Relaxed structures from a DFT study of the aqueous cleavage of the Ge-O bond of Ge(OH)3-OGeH3 (a cluster model of GeO2) by OH⁻; 3 further explicit waters

They can include metastable forms and fragments. Learned potentials proposed many of the starting structures.

The reactants' complex (2 Ge, 13 H and 8 O atoms, charge -1, singlet), relaxed in B3LYP-D4 in a continuum of water:
23
pbc="F F F"
O -2.014 1.824 0.6
Ge -0.974 0.372 0.716
O -1.754 -0.485 2.081
O -0.824 -0.548 -0.741
O 0.627 0.939 1.305
Ge 2.244 0.615 0.549
O 0.329 -2.847 -0.314
O -0.141 0.961 -2.757
O -1.089 3.236 -1.59
O -0.539 -2.962 2.265
H -1.719 2.391 -0.155
H -1.36 -1.385 2.196
H -0.097 -1.946 -0.512
H 3.229 1.388 1.44
H 2.513 -0.901 0.584
H 2.235 1.15 -0.893
H 1.282 -2.671 -0.302
H -0.383 0.347 -1.984
H 0.828 0.985 -2.759
H -0.696 2.455 -2.062
H -0.33 3.78 -1.331
H -0.202 -3 1.33
H -1.165 -3.698 2.336

The products' complex (2 Ge, 13 H and 8 O atoms, charge -1, singlet), relaxed in B3LYP-D4 in a continuum of water:
23
pbc="F F F"
O -1.764 0.992 0.846
Ge -1.549 -0.746 1.244
O -0.314 -0.864 2.551
O -1.211 -1.76 -0.111
O 0.542 1.458 -0.582
Ge 1.139 3.062 -1.213
O -0.441 -0.431 -2.24
O 1.982 -0.262 1.056
O -3.11 -1.067 2.077
O 1.267 -2.653 -0.194
H -0.966 1.302 0.353
H 0.568 -0.651 2.162
H 0.3 -2.37 -0.133
H 1.537 3.824 0.056
H -0.02 3.736 -1.966
H 2.338 2.791 -2.138
H -0.799 -0.951 -1.449
H 1.533 0.397 0.475
H 1.86 -1.119 0.584
H -3.258 -2.015 2.214
H 0.235 0.836 -1.297
H -1.223 -0.114 -2.715
H 1.355 -3.396 0.42

An intermediate (2 Ge, 13 H and 8 O atoms, charge -1, singlet), relaxed in B3LYP-D4 in a continuum of water:
23
pbc="F F F"
O -0.988 -1.258 -1.164
Ge -0.983 -0.657 0.569
O -1.287 -2.42 1.171
O 0.623 -0.549 1.456
O -0.739 1.094 -0.073
Ge -1.081 2.606 0.847
O 1.456 -2.572 -1.601
O 1.192 1.425 -1.897
O 2.705 -0.345 -0.361
O -2.491 -0.125 1.443
H -0.907 -0.498 -1.762
H -0.715 -3.045 0.701
H 0.753 -1.366 1.962
H -2.573 2.959 0.702
H -0.7 2.41 2.327
H -0.199 3.683 0.187
H 0.55 -2.203 -1.5
H 0.457 1.335 -1.226
H 1.447 2.358 -1.866
H 2.315 0.325 -0.967
H 2.031 -0.405 0.357
H -2.882 -0.885 1.901
H 2.015 -1.867 -1.206
